Relaxed structures from a DFT study of these cases:
- an O vacancy with added F near the interface of amorphous Al2O3 on amorphous SiO2
- an O vacancy near the interface of amorphous Al2O3 on amorphous SiO2

They can include metastable forms and reference structures, such as a clean host or a free molecule. Learned potentials proposed many of the starting structures, and made any amorphous part.

A periodic cell (Al52FO147Si35, charge +1), relaxed in HSE06:
235
Lattice="11 0 0 0 11 0 0 0 24.3453" pbc="T T T"
Al 5.367 1.015 0.124
Al 2.377 8.397 0.054
Al 2.507 2.911 0.159
O 2.887 6.341 0.231
Si 7.111 7.415 0.259
O 1.05 1.961 0.378
Si 8.889 5.156 0.422
O 4.173 8.726 0.367
O 4.089 2.174 0.519
Al 5.999 4.825 0.603
O 2.336 10.288 0.603
Al 0.838 0.225 0.747
Al 10.522 2.815 0.853
O 9.473 1.524 1.194
O 7.646 4.353 1.162
O 6.066 6.546 1.207
Al 9.839 7.764 1.212
O 8.082 8.308 1.249
O 9.546 6.042 1.65
Al 3.804 10.05 1.587
O 5.127 0.209 1.738
O 1.871 7.992 1.714
O 2.648 3.696 1.793
Al 2.398 6.319 1.958
O 5.441 4.116 2.103
Al 4.182 2.945 2.191
O 10.927 3.549 2.412
O 0.603 10.878 2.504
Al 8.505 1.259 2.555
O 10.511 8.538 2.576
Al 7.407 9.095 2.819
Al 1.248 9.21 2.849
O 7.485 10.837 2.775
Al 5.45 6.774 2.941
Al 7.13 4.103 3.002
Al 10.329 5.152 2.986
O 1.204 5.533 2.977
O 5.813 8.455 2.988
O 7.09 2.268 3.102
Al 1.527 3.689 3.21
O 3.706 6.428 3.216
O 3.055 9.907 3.167
Al 5.929 0.862 3.253
O 4.416 1.996 3.653
O 8.757 4.386 3.696
Al 0.314 0.891 3.912
O 1.66 2.002 3.911
O 9.587 1.346 3.964
O 6.359 5.602 3.98
O 8.387 8.392 4.076
O 10.152 6.28 4.314
Al 10.189 8.009 4.303
O 2.775 4.066 4.473
O 0.96 8.575 4.493
Al 3.857 10.319 4.661
O 5.543 10.85 4.682
Al 3.067 5.747 4.79
Al 3.15 2.338 5.004
Al 9.114 5.208 5.322
Al 9.396 2.371 5.386
O 10.876 3.286 5.404
O 0.236 10.906 5.449
O 2.991 0.546 5.619
O 3.559 8.825 5.58
Al 6.216 5.939 5.796
Al 7.881 8.233 5.777
O 4.382 5.727 5.93
Al 1.878 8.356 5.922
O 8.398 3.662 6.071
O 8.021 6.407 6.069
O 1.994 6.613 6.079
O 6.108 7.735 6.132
O 7.96 10.049 6.096
Al 6.497 0.048 6.221
O 9.823 8.357 6.166
Al 9.68 10.432 6.412
Al 1.578 0.145 6.575
O 6.553 1.684 6.615
O 9.469 1.238 6.727
O 10.304 5.481 6.699
O 3.479 2.965 6.759
Al 4.737 8.546 6.836
Al 10.911 3.905 7.005
O 6.104 4.585 7.043
Al 7.14 3.169 7.158
Al 4.339 4.513 7.332
O 1.693 9.505 7.328
O 5.596 10.004 7.253
Al 9.744 6.905 7.548
O 1.228 1.432 7.706
O 1.457 4.239 7.705
Al 1.759 5.952 7.719
Al 2.38 2.79 8.22
O 10.096 10.471 8.157
Al 10.466 1.288 8.319
O 10.132 3.085 8.383
O 0.42 6.96 8.425
O 3.362 5.771 8.468
O 8.74 8.102 8.508
O 4.006 8.691 8.473
O 8.752 5.692 8.794
O 7.448 3.283 8.95
O 4.396 3.66 9.036
Al 2.456 9.355 8.971
Al 5.702 9.57 8.984
Al 8.909 9.702 9.194
O 7.3 10.364 9.315
Al 9.038 4.045 9.369
Al 7.755 6.986 9.439
O 6.219 7.894 9.633
O 5.036 0.053 9.726
O 1.901 2.732 9.948
Al 5.978 3.629 9.851
O 2.407 10.812 9.944
Al 3.952 5.218 10.118
O 10.815 1.005 10.164
Al 0.527 7.017 10.185
O 1.911 8.127 10.232
F 1.298 5.41 10.274
O 5.756 5.279 10.425
Al 6.646 0.592 10.525
Al 1.564 1.186 10.787
O 9.521 9.834 10.794
O 8.274 1.173 10.915
O 9.838 4.125 10.922
O 5.941 2.368 11.09
O 4.018 6.785 11.082
Al 4.012 10.775 11.115
Si 9.634 0.373 11.19
O 7.782 6.768 11.175
Al 5.887 6.986 11.249
O 10.283 7.305 11.254
Al 1.412 3.846 11.363
O 3.242 4.226 11.6
Si 2.933 7.895 11.563
O 3.677 9.24 11.815
O 3.055 0.935 12.037
O 5.775 10.903 11.961
O 0.902 2.278 12.2
O 7.609 3.946 12.193
Si 9.025 7.079 12.213
Si 9.184 4.263 12.404
Si 6.441 2.942 12.58
O 10.144 0.56 12.709
O 0.9 4.853 12.697
O 1.953 7.29 12.667
O 5.992 7.776 12.804
O 9.251 5.726 13.06
O 5.291 3.888 13.215
Si 3.692 4.059 13.209
O 8.551 8.241 13.211
Si 10.735 1.934 13.333
O 9.706 3.145 13.408
Si 6.06 0.248 13.52
O 6.828 1.692 13.521
Si 1.635 5.958 13.577
Si 3.208 1.115 13.67
Si 7.044 8.417 13.84
O 3.093 2.715 13.895
O 3.103 5.336 14.002
O 6.855 10.022 14.145
O 4.616 0.527 14.18
O 2.099 0.232 14.414
O 0.707 6.441 14.773
O 0.101 1.69 14.868
O 6.979 7.718 15.282
Si 1.059 0.62 15.6
Si 0 6.525 16.214
O 0.284 10.352 16.162
O 9.819 5.436 16.425
O 10.359 7.992 16.442
O 1.86 1.336 16.773
Si 6.856 7.828 16.884
O 1.161 6.271 17.289
O 5.404 7.26 17.292
Si 10.698 9.333 17.272
O 7.091 9.402 17.321
O 8.149 1.176 17.584
O 7.814 6.715 17.551
O 1.706 3.738 17.674
Si 8.853 5.504 17.739
O 8.204 4.001 17.916
O 3.199 8.281 17.934
O 9.448 9.98 18.033
Si 1.882 2.211 18.11
Si 7.965 10.584 18.073
Si 1.865 5.223 18.272
O 3.424 5.657 18.306
Si 4.215 7.08 18.33
O 0.718 8.981 18.455
Si 8.013 2.514 18.563
O 3.309 1.995 18.837
O 9.758 6.037 18.978
Si 2.213 8.98 18.996
O 0.758 1.671 19.167
O 6.53 2.289 19.206
O 2.659 10.493 19.214
O 7.294 10.775 19.546
O 1.111 5.219 19.712
O 9.06 2.429 19.82
Si 3.339 0.769 19.896
O 4.711 7.246 19.878
Si 6.34 0.96 20.134
O 4.842 0.405 20.214
Si 10.667 5.719 20.279
O 2.337 8.122 20.364
Si 0.802 1.377 20.777
O 9.714 4.69 21.072
Si 3.657 7.52 21.083
O 2.382 1.188 21.159
Si 9.597 3.116 21.199
O 10.946 0.115 21.279
O 10.987 6.816 21.384
O 0.106 2.619 21.527
O 6.63 1.357 21.644
O 3.366 6.203 21.954
O 4.292 8.634 22.064
O 9.926 8.96 22.108
O 8.615 2.785 22.432
Si 10.091 10.499 22.522
Si 0.004 7.855 22.603
O 8.645 0.179 22.72
Si 7.723 1.492 22.804
O 1.508 8.333 22.94
O 2.49 4.075 23.277
Si 3.429 5.368 23.328
Si 5.041 9.159 23.356
O 5.112 10.728 23.383
O 6.447 8.367 23.529
O 4.958 4.912 23.628
O 7.974 6.221 23.896
O 10.815 10.518 23.948
O 10.46 7.346 24.04
O 6.899 1.724 24.174
O 9.991 4.172 24.238

A periodic cell (Al52FO148Si35, charge -1), relaxed in r2SCAN:
236
Lattice="11 0 0 0 11 0 0 0 24.3453" pbc="T T T"
Al 2.372 8.397 0.049
Al 5.311 0.997 0.139
Al 2.473 2.925 0.147
O 2.847 6.337 0.199
Si 7.103 7.428 0.237
O 1.03 1.948 0.35
O 4.181 8.679 0.341
Si 8.869 5.157 0.394
O 4.048 2.177 0.512
Al 5.963 4.832 0.573
O 2.395 10.278 0.582
Al 0.897 0.202 0.734
Al 10.491 2.807 0.813
O 9.389 1.548 1.109
O 7.614 4.352 1.107
O 6.04 6.555 1.16
Al 9.818 7.765 1.25
O 8.061 8.32 1.241
O 9.512 6.037 1.63
Al 3.837 9.969 1.626
O 5.107 0.183 1.733
O 1.836 7.987 1.693
O 2.597 3.727 1.764
Al 2.352 6.3 1.946
O 5.4 4.131 2.064
Al 4.131 2.978 2.189
O 10.889 3.541 2.36
Al 8.472 1.282 2.514
O 0.613 10.845 2.47
O 10.483 8.546 2.61
Al 7.365 9.109 2.826
O 7.466 10.85 2.754
O 1.138 5.533 2.944
Al 5.395 6.784 2.912
O 5.742 8.486 2.904
Al 1.235 9.168 2.892
Al 7.096 4.123 2.988
Al 10.287 5.14 2.979
O 7.052 2.282 3.066
Al 1.464 3.686 3.215
O 3.654 6.428 3.189
O 3.04 9.846 3.178
Al 5.895 0.872 3.256
O 4.399 2.002 3.616
O 8.735 4.36 3.658
Al 0.302 0.861 3.877
O 9.599 1.395 3.882
O 1.633 1.988 3.864
O 6.352 5.632 3.903
O 8.331 8.402 4.079
O 10.099 6.287 4.28
Al 10.155 8.011 4.348
O 2.741 4.062 4.418
O 0.961 8.507 4.519
Al 3.841 10.247 4.691
O 5.517 10.829 4.663
Al 3.008 5.742 4.821
Al 3.141 2.325 4.975
Al 9.412 2.471 5.284
O 10.876 3.437 5.298
Al 9.09 5.226 5.326
O 0.205 10.895 5.398
O 2.964 0.521 5.556
O 3.55 8.758 5.598
O 4.414 5.652 5.801
Al 6.2 5.952 5.766
Al 7.849 8.238 5.809
O 8.352 3.679 6.005
O 7.956 6.412 5.972
Al 1.858 8.285 5.988
O 7.932 10.079 6.065
Al 6.452 0.043 6.226
O 2.015 6.551 6.176
O 6.059 7.74 6.195
O 9.787 8.351 6.168
Al 9.628 10.537 6.39
Al 1.563 0.131 6.543
O 9.515 1.347 6.617
O 6.533 1.686 6.58
O 3.544 2.929 6.653
O 10.248 5.506 6.688
Al 4.662 8.528 6.941
Al 0.007 3.987 6.954
O 6.124 4.598 7.02
Al 7.133 3.168 7.134
Al 4.369 4.512 7.266
O 1.67 9.525 7.272
O 5.554 10.006 7.262
O 1.586 4.213 7.626
Al 9.829 6.938 7.606
O 1.258 1.448 7.66
Al 1.902 5.89 8.005
O 9.963 10.625 8.127
Al 2.535 2.779 8.217
Al 10.491 1.374 8.288
O 10.15 3.168 8.319
O 3.649 5.861 8.347
O 0.47 6.889 8.403
O 8.762 8.145 8.513
O 3.888 8.81 8.535
O 8.695 5.723 8.733
O 7.395 3.29 8.93
O 4.292 3.553 8.932
Al 5.646 9.625 9.014
Al 2.195 9.37 9.082
Al 8.932 9.74 9.229
Al 8.998 4.081 9.313
O 7.286 10.39 9.307
Al 7.727 7.029 9.389
F 0.431 9.063 9.443
O 6.188 7.923 9.637
O 5.032 0.144 9.736
Al 5.854 3.64 9.798
O 1.922 2.749 9.901
O 2.41 10.862 10.03
O 10.817 1.067 10.146
O 1.799 5.526 10.061
Al 3.773 5.387 10.164
Al 0.691 7.199 10.151
O 5.679 5.286 10.361
O 2.192 8.083 10.427
Al 6.665 0.652 10.499
Al 1.568 1.273 10.802
O 8.278 1.309 10.876
O 9.783 4.175 10.873
O 9.399 9.933 10.879
O 5.918 2.427 11.098
O 7.837 6.811 11.132
Al 3.987 10.813 11.107
Si 9.621 0.479 11.177
Al 1.516 4.042 11.191
O 10.394 7.3 11.243
O 4.129 6.785 11.329
Al 5.941 6.962 11.27
O 3.32 4.161 11.66
Si 3.09 7.956 11.778
O 5.867 10.927 11.945
O 3.807 9.335 11.988
O 3.1 0.995 12.083
O 0.953 2.427 12.162
O 7.597 4.017 12.24
Si 9.109 7.124 12.158
Si 9.18 4.327 12.37
O 0.943 5.047 12.534
Si 6.444 2.982 12.582
O 10.174 0.691 12.687
O 6.106 7.774 12.832
O 9.266 5.782 13.043
O 2.134 7.441 12.963
O 8.66 8.283 13.191
Si 10.803 2.063 13.28
O 5.307 3.877 13.313
Si 3.699 4.014 13.259
O 9.761 3.259 13.407
Si 6.136 0.265 13.494
O 6.881 1.724 13.51
Si 1.669 6.001 13.579
Si 3.276 1.098 13.706
Si 7.161 8.451 13.827
O 3.128 2.68 14.011
O 3.064 5.265 14.07
O 4.695 0.507 14.195
O 6.95 10.053 14.152
O 2.171 0.201 14.469
O 0.196 1.776 14.817
O 0.664 6.351 14.784
O 7.103 7.76 15.296
Si 1.071 0.653 15.564
O 0.217 10.41 16.106
Si 10.963 6.531 16.2
O 10.335 8.014 16.406
O 9.768 5.463 16.469
O 1.816 1.317 16.816
Si 6.86 7.863 16.875
O 5.386 7.29 17.235
Si 10.671 9.372 17.213
O 1.101 6.312 17.321
O 7.043 9.441 17.345
O 8.132 1.214 17.611
O 7.783 6.764 17.629
O 1.686 3.76 17.662
Si 8.827 5.551 17.791
O 3.185 8.326 17.899
O 8.179 4.044 17.992
O 9.422 9.997 18.009
Si 1.852 2.233 18.117
Si 7.944 10.612 18.078
Si 1.837 5.249 18.262
O 3.397 5.694 18.271
Si 4.198 7.116 18.282
O 0.7 9.033 18.399
Si 7.995 2.541 18.605
O 3.282 2.022 18.856
O 9.747 6.08 19.025
Si 2.186 9.006 18.963
O 0.729 1.732 19.199
O 6.508 2.31 19.246
O 2.632 10.514 19.231
O 7.292 10.794 19.567
O 1.106 5.215 19.722
O 4.687 7.274 19.838
Si 3.319 0.79 19.91
O 9.041 2.426 19.865
O 4.824 0.416 20.22
Si 6.327 0.968 20.161
Si 10.669 5.723 20.308
O 2.3 8.121 20.321
Si 0.78 1.392 20.8
Si 3.628 7.532 21.05
O 9.709 4.689 21.092
O 2.364 1.205 21.18
Si 9.57 3.118 21.247
O 10.928 0.106 21.251
O 10.997 6.803 21.428
O 0.071 2.602 21.597
O 6.613 1.348 21.673
O 3.333 6.207 21.913
O 4.278 8.641 22.028
O 9.918 8.962 22.109
O 8.561 2.807 22.465
Si 10.091 10.505 22.521
Si 0.01 7.873 22.625
O 8.646 0.194 22.728
Si 7.699 1.491 22.847
O 1.523 8.359 22.913
O 2.465 4.069 23.236
Si 3.397 5.372 23.296
Si 5.028 9.152 23.334
O 5.09 10.725 23.36
O 6.449 8.377 23.487
O 4.933 4.922 23.58
O 7.987 6.25 23.861
O 10.848 10.53 23.927
O 10.486 7.396 24.076
O 6.85 1.709 24.198
O 9.986 4.188 24.195

A periodic cell (Al52FO148Si35, net moment 1 μB), relaxed in r2SCAN:
236
Lattice="11 0 0 0 11 0 0 0 24.3453" pbc="T T T"
Al 2.366 8.468 0.03
Al 5.323 1.011 0.113
Al 2.488 2.933 0.079
O 2.856 6.384 0.176
Si 7.101 7.477 0.248
O 1.031 1.979 0.312
Si 8.86 5.206 0.372
O 4.174 8.741 0.352
O 4.062 2.191 0.456
Al 5.962 4.884 0.548
O 2.374 10.345 0.552
Al 0.858 0.238 0.725
Al 10.494 2.858 0.719
O 9.381 1.589 0.916
O 7.616 4.381 1.099
O 6.036 6.596 1.165
Al 9.828 7.775 1.253
O 8.077 8.341 1.26
Al 3.795 10.049 1.602
O 5.093 0.231 1.731
O 2.638 3.757 1.691
O 9.444 6.054 1.663
O 1.854 8.063 1.688
Al 2.366 6.378 1.904
O 5.397 4.153 2.027
Al 4.152 2.971 2.126
Al 8.421 1.271 2.285
O 10.884 3.586 2.296
O 0.585 10.887 2.472
O 10.498 8.51 2.634
O 7.453 10.854 2.706
Al 7.063 4.136 2.94
Al 10.306 5.164 2.936
O 1.131 5.583 2.855
Al 5.41 6.808 2.916
Al 7.405 9.113 2.861
Al 1.215 9.228 2.894
O 7.052 2.298 2.991
O 5.795 8.489 2.979
Al 1.504 3.736 3.075
Al 5.906 0.89 3.248
O 3.66 6.46 3.168
O 3.041 9.917 3.168
O 9.604 1.516 3.564
O 4.401 2.053 3.605
O 1.643 2.053 3.737
O 8.742 4.221 3.739
Al 0.252 1.007 3.825
O 6.362 5.62 3.889
O 8.374 8.467 4.153
O 10.077 6.24 4.274
O 2.655 4.117 4.396
Al 10.176 7.993 4.393
O 0.931 8.653 4.555
Al 3.819 10.329 4.691
O 5.521 10.931 4.726
Al 9.106 2.679 4.84
Al 3.014 5.778 4.772
Al 3.084 2.377 4.917
O 10.963 0.182 5.435
O 10.745 3.074 5.398
Al 9.093 5.262 5.405
O 2.836 0.578 5.493
O 8.304 1.201 5.564
O 3.572 8.829 5.564
O 4.385 5.624 5.792
Al 6.158 5.948 5.778
Al 7.893 8.163 5.882
O 7.899 6.362 5.984
Al 1.893 8.381 5.984
O 8.36 3.725 6.101
O 1.997 6.613 6.084
O 6.03 7.717 6.247
O 9.812 8.09 6.195
Al 6.514 0.017 6.253
O 7.918 9.903 6.323
Al 9.364 10.932 6.283
Al 1.422 0.229 6.495
O 3.507 2.94 6.61
O 10.315 5.428 6.711
O 6.583 1.622 6.942
Al 10.943 3.829 6.942
O 6.09 4.577 7.027
Al 4.617 8.53 6.968
Al 7.167 3.233 7.243
Al 4.35 4.461 7.249
O 1.537 9.639 7.178
O 5.524 10.006 7.319
O 1.512 4.184 7.637
Al 9.934 6.93 7.63
O 1.296 1.485 7.722
Al 1.883 5.905 7.785
O 9.804 0.179 7.976
Al 2.569 2.799 8.253
O 10.078 3.067 8.347
O 3.552 5.709 8.349
O 3.535 8.552 8.335
O 0.56 6.914 8.46
O 8.929 8.219 8.564
Al 10.782 1.481 8.699
O 8.788 5.775 8.755
O 4.308 3.415 8.903
O 7.402 3.384 9.02
Al 2.062 9.368 9.003
Al 6.028 9.69 8.986
F 0.206 9.465 9.194
Al 9.3 9.836 9.197
O 7.553 10.483 9.319
Al 9.015 4.122 9.363
Al 7.869 7.136 9.423
O 6.263 7.973 9.575
O 5.189 0.042 9.742
Al 5.812 3.624 9.85
O 1.869 2.698 9.94
O 2.482 10.841 9.989
O 1.782 5.438 10.225
Al 3.695 5.39 10.188
Al 0.722 6.882 10.255
O 10.923 0.974 10.38
O 5.574 5.272 10.386
O 1.907 8.184 10.458
Al 6.786 0.645 10.569
Al 1.711 1.21 10.925
O 9.868 4.147 10.89
O 9.46 9.905 10.949
O 8.365 1.3 11.072
O 5.957 2.385 11.12
O 7.79 6.756 11.132
Al 4.073 10.75 11.066
O 4.043 6.895 11.162
Al 5.889 6.971 11.215
O 10.324 7.225 11.165
Al 1.526 3.955 11.31
Si 9.662 0.408 11.386
O 3.344 4.119 11.692
Si 2.965 7.997 11.709
O 3.731 9.332 11.983
O 5.911 10.889 11.966
O 3.198 0.963 12.069
O 7.656 3.959 12.211
Si 9.078 7.068 12.151
O 1.029 2.357 12.274
Si 9.232 4.277 12.389
Si 6.491 2.953 12.604
O 0.939 4.957 12.645
O 6.067 7.766 12.79
O 10.239 0.622 12.879
O 2.097 7.368 12.906
O 9.283 5.741 13.044
O 8.63 8.228 13.175
O 5.374 3.894 13.307
Si 3.763 3.999 13.287
Si 10.864 2.032 13.398
O 9.792 3.206 13.428
Si 6.158 0.225 13.525
O 6.878 1.698 13.553
Si 1.696 5.959 13.627
Si 3.322 1.065 13.713
Si 7.129 8.405 13.816
O 3.222 2.648 14.022
O 3.118 5.254 14.083
O 4.71 0.43 14.218
O 6.975 10.009 14.16
O 2.161 0.212 14.435
O 0.725 6.352 14.837
O 0.263 1.832 14.942
O 7.064 7.712 15.281
Si 1.133 0.652 15.614
O 0.254 10.42 16.132
Si 10.994 6.522 16.243
O 10.379 8.012 16.427
O 9.791 5.457 16.478
O 1.953 1.268 16.842
Si 6.857 7.835 16.871
O 5.389 7.253 17.239
Si 10.689 9.377 17.231
O 7.048 9.414 17.339
O 1.115 6.28 17.372
O 8.123 1.194 17.608
O 7.798 6.746 17.617
O 1.703 3.715 17.691
Si 8.839 5.531 17.796
O 3.167 8.27 17.879
O 8.195 4.022 17.991
O 9.422 9.988 18.005
Si 1.904 2.191 18.147
Si 7.94 10.592 18.08
Si 1.853 5.204 18.299
O 3.413 5.654 18.311
Si 4.2 7.085 18.284
O 0.713 9.065 18.427
Si 8.002 2.521 18.604
O 3.312 2.023 18.934
O 9.752 6.056 19.039
Si 2.211 8.998 18.951
O 0.76 1.637 19.187
O 2.729 10.488 19.191
O 6.521 2.297 19.259
O 7.296 10.779 19.574
O 1.108 5.164 19.75
O 4.697 7.294 19.833
Si 3.352 0.754 19.944
O 9.056 2.394 19.862
Si 6.352 0.963 20.188
O 4.854 0.409 20.294
Si 10.671 5.685 20.32
O 2.306 8.136 20.324
Si 0.786 1.327 20.796
Si 3.636 7.548 21.039
O 9.704 4.654 21.102
O 2.358 1.104 21.203
Si 9.605 3.078 21.238
O 10.892 0.08 21.279
O 0.008 6.759 21.447
O 0.121 2.584 21.556
O 6.658 1.375 21.693
O 3.329 6.221 21.889
O 4.275 8.642 22.043
O 9.899 8.909 22.137
O 8.659 2.731 22.499
Si 10.067 10.453 22.541
Si 0.006 7.831 22.636
O 8.607 0.103 22.754
Si 7.742 1.454 22.873
O 1.502 8.37 22.914
O 2.457 4.107 23.205
Si 3.391 5.406 23.275
Si 5.023 9.185 23.333
O 5.074 10.757 23.334
O 6.453 8.434 23.51
O 4.927 4.955 23.565
O 7.96 6.289 23.858
O 10.819 10.487 23.956
O 10.496 7.338 24.096
O 6.889 1.68 24.232
O 9.993 4.272 24.159

A periodic cell (Al52FO148Si35, charge +1), relaxed in r2SCAN:
236
Lattice="11 0 0 0 11 0 0 0 24.3453" pbc="T T T"
Al 5.508 1.11 0.115
O 4.286 2.323 0.117
O 3.804 8.989 0.081
O 7.263 1.562 0.196
O 1.077 2.148 0.172
Si 6.999 7.434 0.206
Si 8.827 5.268 0.432
O 3.258 6.191 0.484
Al 5.893 4.889 0.682
Al 10.668 3.031 0.779
O 2.44 10.815 0.828
Al 0.785 0.568 0.973
Al 9.763 7.884 1.136
O 7.983 8.467 1.075
O 9.794 1.567 1.155
O 7.615 4.413 1.162
O 6.123 6.591 1.342
O 1.845 8.352 1.598
O 2.754 3.388 1.722
O 9.444 6.173 1.674
Al 3.967 10.077 1.661
O 5.002 0.749 1.853
Al 2.53 6.737 1.932
Al 8.271 1.341 1.952
Al 4.282 2.615 2.074
O 5.433 3.953 2.063
O 5.344 8.962 2.149
O 0.016 3.679 2.402
O 10.438 8.701 2.469
Al 7.036 9.302 2.454
O 7.353 10.981 2.583
O 0.609 0.141 2.702
O 1.303 5.717 2.734
Al 10.487 5.34 2.864
Al 1.358 9.514 2.893
Al 7.024 4.237 2.984
Al 5.567 7.158 3.043
Al 1.718 3.835 3.059
O 7.259 2.4 3.185
O 3.099 10.056 3.231
O 3.775 6.8 3.311
Al 5.95 1.032 3.46
O 9.454 1.234 3.64
O 8.822 4.376 3.663
O 4.534 2.171 3.832
O 6.985 8.16 3.778
O 1.733 2.209 3.945
O 6.323 5.619 3.972
Al 0.294 1.259 4.146
Al 10.379 8.123 4.123
O 10.129 6.409 4.215
O 2.771 4.284 4.413
O 1.03 8.674 4.434
Al 8.887 2.784 4.63
O 5.513 10.849 4.729
Al 3.12 5.933 4.8
Al 3.778 10.351 4.8
O 8.649 0.963 4.909
Al 3.181 2.504 5.014
O 9.216 9.063 4.952
O 10.579 2.792 5.3
Al 9.023 5.393 5.25
O 0.133 0.096 5.517
Al 7.568 8.373 5.498
O 2.917 0.624 5.66
O 3.35 8.843 5.671
Al 6.183 5.988 5.819
O 8.201 3.783 5.921
O 4.401 5.737 5.92
O 7.994 6.62 5.935
Al 9.393 10.556 5.949
O 1.972 6.579 6.109
Al 1.598 8.312 6.06
O 5.935 7.757 6.2
Al 6.302 0.064 6.379
O 7.691 10 6.395
F 10.786 7.907 6.515
Al 1.527 0.153 6.622
O 10.239 5.308 6.564
O 6.568 1.704 6.677
O 3.498 3.047 6.711
Al 10.819 3.676 6.812
Al 4.524 8.496 6.911
O 6.112 4.687 7.126
Al 7.094 3.237 7.169
Al 4.346 4.56 7.334
O 5.245 10.062 7.281
O 1.578 9.556 7.455
O 1.344 4.083 7.602
Al 1.764 5.784 7.73
Al 9.887 6.717 7.658
O 1.25 1.448 7.757
O 9.726 10.954 7.762
O 9.917 2.919 8.194
Al 2.493 2.815 8.287
O 8.859 8.104 8.348
O 3.401 5.729 8.383
Al 10.63 1.316 8.515
O 0.452 6.67 8.548
O 3.902 8.596 8.59
O 8.744 5.662 8.713
Al 8.799 9.812 8.845
O 7.335 3.29 8.972
O 4.239 3.525 9.002
Al 5.583 9.532 8.986
Al 2.365 9.306 9.084
O 7.185 10.377 9.19
Al 8.956 3.991 9.313
Al 7.825 7.062 9.368
O 6.243 7.88 9.595
O 4.956 10.997 9.786
Al 5.804 3.579 9.874
O 1.897 2.647 9.981
O 2.38 10.749 10.072
O 10.856 0.937 10.21
Al 3.663 5.251 10.21
O 1.766 5.312 10.341
Al 0.702 6.72 10.306
O 5.563 5.211 10.429
O 1.855 8.105 10.353
O 9.521 9.793 10.443
Al 6.597 0.544 10.508
O 9.808 4.034 10.829
Al 1.623 1.15 10.894
O 8.257 1.07 10.891
Si 9.611 0.238 11.12
O 5.88 2.291 11.105
O 7.796 6.672 11.084
O 4.001 6.815 11.142
Al 5.873 6.89 11.206
O 10.324 7.14 11.2
Al 4.002 10.699 11.218
Al 1.524 3.834 11.392
Si 2.893 7.877 11.675
O 3.333 4.021 11.766
O 3.611 9.224 12.01
O 5.804 10.795 11.968
O 3.112 0.914 12.14
O 7.573 3.866 12.113
Si 9.052 6.945 12.141
O 0.922 2.206 12.237
Si 9.158 4.139 12.325
O 10.156 0.395 12.641
Si 6.433 2.861 12.588
O 0.885 4.76 12.757
O 1.947 7.207 12.779
O 6.061 7.663 12.795
O 9.23 5.592 13.008
O 8.615 8.129 13.146
Si 10.713 1.801 13.282
O 9.642 2.98 13.307
O 5.347 3.775 13.366
Si 3.736 3.937 13.357
Si 6.122 0.148 13.519
O 6.884 1.595 13.491
Si 1.631 5.851 13.65
Si 3.272 1.025 13.779
Si 7.122 8.318 13.815
O 3.149 2.606 14.097
O 3.093 5.226 14.108
O 6.954 9.93 14.118
O 4.693 0.406 14.232
O 2.155 0.14 14.521
O 0.08 1.587 14.827
O 0.69 6.342 14.849
O 7.094 7.689 15.308
Si 1.041 0.565 15.62
O 0.218 10.31 16.158
Si 0.006 6.468 16.289
O 9.819 5.381 16.518
O 10.367 7.937 16.551
O 1.777 1.284 16.843
Si 6.888 7.804 16.904
O 5.41 7.257 17.259
Si 10.697 9.318 17.317
O 1.169 6.237 17.374
O 7.095 9.377 17.412
O 7.806 6.679 17.627
O 8.126 1.157 17.747
O 1.825 3.704 17.733
Si 8.859 5.482 17.829
O 3.223 8.322 17.927
O 8.238 3.971 18.087
O 9.456 9.952 18.116
Si 1.959 2.167 18.158
Si 7.968 10.543 18.192
Si 1.92 5.198 18.332
Si 4.243 7.12 18.334
O 3.462 5.688 18.368
O 0.771 9.096 18.486
Si 8.083 2.486 18.741
O 3.418 1.906 18.827
O 9.781 6.042 19.048
Si 2.26 9.001 19.025
O 0.872 1.682 19.289
O 2.802 10.459 19.404
O 6.673 2.289 19.546
O 7.349 10.716 19.706
O 1.143 5.144 19.768
O 9.198 2.36 19.948
O 4.764 7.333 19.87
Si 3.47 0.785 19.998
Si 10.711 5.688 20.316
O 2.331 8.057 20.339
Si 6.484 0.914 20.396
O 4.949 0.505 20.479
Si 0.963 1.435 20.896
O 9.754 4.678 21.143
Si 3.725 7.673 21.081
O 2.546 1.306 21.255
Si 9.7 3.108 21.304
O 0.025 6.812 21.394
O 0.217 0.119 21.464
O 0.211 2.639 21.655
O 4.305 8.999 21.828
O 6.866 1.157 21.952
O 3.542 6.477 22.121
O 10.015 8.997 22.205
O 8.738 2.775 22.574
Si 0.069 7.819 22.619
Si 10.402 10.463 22.688
O 1.542 8.393 22.91
Si 8.008 1.426 23.037
O 9.038 0.215 23.084
O 2.586 4.26 23.208
Si 4.923 9.218 23.28
Si 3.601 5.496 23.399
O 5.152 4.984 23.525
O 6.146 8.156 23.45
O 5.474 10.669 23.6
O 7.955 6.308 23.869
O 10.504 7.328 24.054
O 0.244 10.36 24.115
O 9.979 4.338 24.247
Al 2.646 2.97 24.312
Al 2.002 9.237 24.333
